Relaxed crystal structures

Li2AuIn (F-43m), relaxed in PBE:
{"group": "F-43m", "cell": {"a": 6.54}, "sites": [["Li", "4a", 0, 0, 0], ["Li", "4c", 0.25, 0.25, 0.25], ["Au", "4b", 0.5, 0.5, 0.5], ["In", "4d", 0.75, 0.75, 0.75]]}

Li2AuSb (F-43m), relaxed in PBE:
{"group": "F-43m", "cell": {"a": 6.608}, "sites": [["Li", "4a", 0, 0, 0], ["Li", "4c", 0.25, 0.25, 0.25], ["Au", "4b", 0.5, 0.5, 0.5], ["Sb", "4d", 0.75, 0.75, 0.75]]}

LiMgPtSb (F-43m), relaxed in PBE:
{"group": "F-43m", "cell": {"a": 6.539}, "sites": [["Li", "4a", 0, 0, 0], ["Mg", "4c", 0.25, 0.25, 0.25], ["Pt", "4b", 0.5, 0.5, 0.5], ["Sb", "4d", 0.75, 0.75, 0.75]]}

LiScPtSn (F-43m), relaxed in PBE:
{"group": "F-43m", "cell": {"a": 6.524}, "sites": [["Li", "4a", 0, 0, 0], ["Sc", "4c", 0.25, 0.25, 0.25], ["Pt", "4b", 0.5, 0.5, 0.5], ["Sn", "4d", 0.75, 0.75, 0.75]]}

LuScPdPt (F-43m), relaxed in PBE:
{"group": "F-43m", "cell": {"a": 6.749}, "sites": [["Pd", "4a", 0, 0, 0], ["Sc", "4c", 0.25, 0.25, 0.25], ["Pt", "4b", 0.5, 0.5, 0.5], ["Lu", "4d", 0.75, 0.75, 0.75]]}

LuScIrPt (F-43m), relaxed in PBE:
{"group": "F-43m", "cell": {"a": 6.67}, "sites": [["Ir", "4a", 0, 0, 0], ["Sc", "4c", 0.25, 0.25, 0.25], ["Pt", "4b", 0.5, 0.5, 0.5], ["Lu", "4d", 0.75, 0.75, 0.75]]}

TmLuPdPt (F-43m), relaxed in PBE:
{"group": "F-43m", "cell": {"a": 6.887}, "sites": [["Pd", "4a", 0, 0, 0], ["Tm", "4c", 0.25, 0.25, 0.25], ["Pt", "4b", 0.5, 0.5, 0.5], ["Lu", "4d", 0.75, 0.75, 0.75]]}

ErTmPdPt (F-43m), relaxed in PBE:
{"group": "F-43m", "cell": {"a": 6.92}, "sites": [["Pd", "4a", 0, 0, 0], ["Tm", "4c", 0.25, 0.25, 0.25], ["Pt", "4b", 0.5, 0.5, 0.5], ["Er", "4d", 0.75, 0.75, 0.75]]}

TmLuPtAu (F-43m), relaxed in PBE:
{"group": "F-43m", "cell": {"a": 6.98}, "sites": [["Au", "4a", 0, 0, 0], ["Tm", "4c", 0.25, 0.25, 0.25], ["Pt", "4b", 0.5, 0.5, 0.5], ["Lu", "4d", 0.75, 0.75, 0.75]]}

ScHfRhPt (F-43m), relaxed in PBE:
{"group": "F-43m", "cell": {"a": 6.576}, "sites": [["Rh", "4a", 0, 0, 0], ["Sc", "4c", 0.25, 0.25, 0.25], ["Pt", "4b", 0.5, 0.5, 0.5], ["Hf", "4d", 0.75, 0.75, 0.75]]}
